Relaxed structures: Bi(0001) on Ta2C(0001) (anti-CdI2 structure)

The metal film is strained to fit the substrate, and the learned potential PET-MAD placed it. DFT then relaxed the substrate's upper half and the film's two nearest planes, with the rest of the film rigid.

The strained film alone (42 Bi atoms), relaxed in r2SCAN+rVV10:
42
Lattice="-6.2056 10.7485 0 -12.4113 0 0 0 0 31.1399" pbc="T T F"
Bi -9.881 4.63 14.309
Bi -17.132 8.815 14.724
Bi -12.379 2.971 14.859
Bi -12.955 7.666 15.143
Bi -7.66 8.101 15.086
Bi -4.68 5.297 15.337
Bi -2.184 0.103 16.208
Bi -5.599 2.274 16.505
Bi -11.574 0.58 16.59
Bi -8.463 3.387 16.648
Bi -11.647 5.362 16.664
Bi -11.56 9.871 16.768
Bi -15.477 7.375 16.866
Bi -6.923 6.029 17.196
Bi -2.574 0.541 19.391
Bi -10.553 2.077 19.391
Bi -6.12 3.612 19.391
Bi -14.099 5.148 19.391
Bi -9.666 6.683 19.391
Bi -5.233 8.219 19.391
Bi -13.212 9.754 19.391
Bi -5.233 1.053 21.004
Bi -13.212 2.589 21.004
Bi -8.78 4.124 21.004
Bi -4.347 5.66 21.004
Bi -12.326 7.195 21.004
Bi -7.893 8.731 21.004
Bi -15.872 10.266 21.004
Bi -12.326 0.03 23.402
Bi -7.893 1.565 23.402
Bi -3.46 3.101 23.402
Bi -11.439 4.636 23.402
Bi -7.006 6.172 23.402
Bi -14.985 7.707 23.402
Bi -10.553 9.242 23.402
Bi -2.574 0.541 25.015
Bi -10.553 2.077 25.015
Bi -6.12 3.612 25.015
Bi -14.099 5.148 25.015
Bi -9.666 6.683 25.015
Bi -5.233 8.219 25.015
Bi -13.212 9.754 25.015

The substrate's slab alone (32 C and 64 Ta atoms), relaxed in r2SCAN+rVV10:
96
Lattice="-6.2056 10.7485 0 -12.4113 0 0 0 0 31.1399" pbc="T T F"
Ta -10.858 0.895 5.5
Ta -7.756 0.895 5.5
Ta -4.653 0.895 5.5
Ta -1.55 0.895 5.5
Ta -12.41 3.582 5.5
Ta -9.307 3.582 5.5
Ta -6.204 3.582 5.5
Ta -3.101 3.582 5.5
Ta -13.961 6.269 5.5
Ta -10.859 6.269 5.5
Ta -7.756 6.269 5.5
Ta -4.653 6.269 5.5
Ta -15.513 8.956 5.5
Ta -12.41 8.956 5.5
Ta -9.307 8.956 5.5
Ta -6.204 8.956 5.5
C -9.308 0 6.71
C -6.205 0 6.71
C -3.102 0 6.71
C 0.001 0 6.71
C -10.859 2.687 6.71
C -7.756 2.687 6.71
C -4.654 2.687 6.71
C -1.551 2.687 6.71
C -12.411 5.374 6.71
C -9.308 5.374 6.71
C -6.205 5.374 6.71
C -3.102 5.374 6.71
C -13.962 8.061 6.71
C -10.859 8.061 6.71
C -7.756 8.061 6.71
C -4.654 8.061 6.71
Ta -12.411 1.791 7.956
Ta -9.308 1.791 7.956
Ta -6.206 1.791 7.956
Ta -3.103 1.791 7.956
Ta -13.963 4.479 7.956
Ta -10.86 4.479 7.956
Ta -7.757 4.479 7.956
Ta -4.654 4.479 7.956
Ta -15.514 7.166 7.956
Ta -12.411 7.166 7.956
Ta -9.308 7.166 7.956
Ta -6.206 7.166 7.956
Ta -17.066 9.853 7.956
Ta -13.963 9.853 7.956
Ta -10.86 9.853 7.956
Ta -7.757 9.853 7.956
Ta -10.858 0.896 10.429
Ta -7.756 0.896 10.429
Ta -4.653 0.896 10.429
Ta -1.55 0.896 10.429
Ta -12.41 3.583 10.429
Ta -9.307 3.583 10.429
Ta -6.204 3.583 10.429
Ta -3.101 3.583 10.429
Ta -13.961 6.271 10.429
Ta -10.858 6.271 10.429
Ta -7.756 6.271 10.429
Ta -4.653 6.271 10.429
Ta -15.513 8.958 10.429
Ta -12.41 8.958 10.429
Ta -9.307 8.958 10.429
Ta -6.204 8.958 10.429
C -12.41 0.001 11.673
C -9.307 0.001 11.673
C -6.204 0.001 11.673
C -3.101 0.001 11.673
C -13.961 2.688 11.673
C -10.859 2.688 11.673
C -7.756 2.688 11.673
C -4.653 2.688 11.673
C -15.513 5.375 11.673
C -12.41 5.375 11.673
C -9.307 5.375 11.673
C -6.204 5.375 11.673
C -17.064 8.062 11.673
C -13.961 8.062 11.673
C -10.859 8.062 11.673
C -7.756 8.062 11.673
Ta -12.41 1.792 12.884
Ta -9.307 1.792 12.884
Ta -6.204 1.792 12.884
Ta -3.102 1.792 12.884
Ta -13.961 4.479 12.884
Ta -10.858 4.479 12.884
Ta -7.756 4.479 12.884
Ta -4.653 4.479 12.884
Ta -15.513 7.166 12.884
Ta -12.41 7.166 12.884
Ta -9.307 7.166 12.884
Ta -6.204 7.166 12.884
Ta -17.064 9.853 12.884
Ta -13.961 9.853 12.884
Ta -10.858 9.853 12.884
Ta -7.756 9.853 12.884

The strained film alone (42 Bi atoms), relaxed in r2SCAN+rVV10:
42
Lattice="-6.2056 10.7485 0 -12.4113 0 0 0 0 31.1399" pbc="T T F"
Bi -9.527 0.072 15.165
Bi -5.095 1.608 15.165
Bi -13.073 3.143 15.165
Bi -8.641 4.679 15.165
Bi -4.208 6.214 15.165
Bi -12.187 7.749 15.165
Bi -7.754 9.285 15.165
Bi -12.188 0.585 16.712
Bi -7.755 2.12 16.712
Bi -3.322 3.656 16.712
Bi -11.301 5.191 16.712
Bi -6.868 6.727 16.712
Bi -14.847 8.262 16.712
Bi -10.415 9.798 16.712
Bi -2.437 1.092 19.076
Bi -10.416 2.627 19.076
Bi -5.983 4.163 19.076
Bi -13.962 5.698 19.076
Bi -9.529 7.234 19.076
Bi -5.097 8.769 19.076
Bi -13.076 10.305 19.076
Bi -9.529 0.068 20.689
Bi -5.097 1.604 20.689
Bi -13.076 3.139 20.689
Bi -8.643 4.675 20.689
Bi -4.21 6.21 20.689
Bi -12.189 7.746 20.689
Bi -7.757 9.281 20.689
Bi -12.189 0.58 23.087
Bi -7.756 2.115 23.087
Bi -3.324 3.651 23.087
Bi -11.303 5.186 23.087
Bi -6.87 6.722 23.087
Bi -14.849 8.257 23.087
Bi -10.416 9.793 23.087
Bi -2.437 1.092 24.7
Bi -10.416 2.627 24.7
Bi -5.983 4.163 24.7
Bi -13.962 5.698 24.7
Bi -9.529 7.234 24.7
Bi -5.097 8.769 24.7
Bi -13.076 10.305 24.7
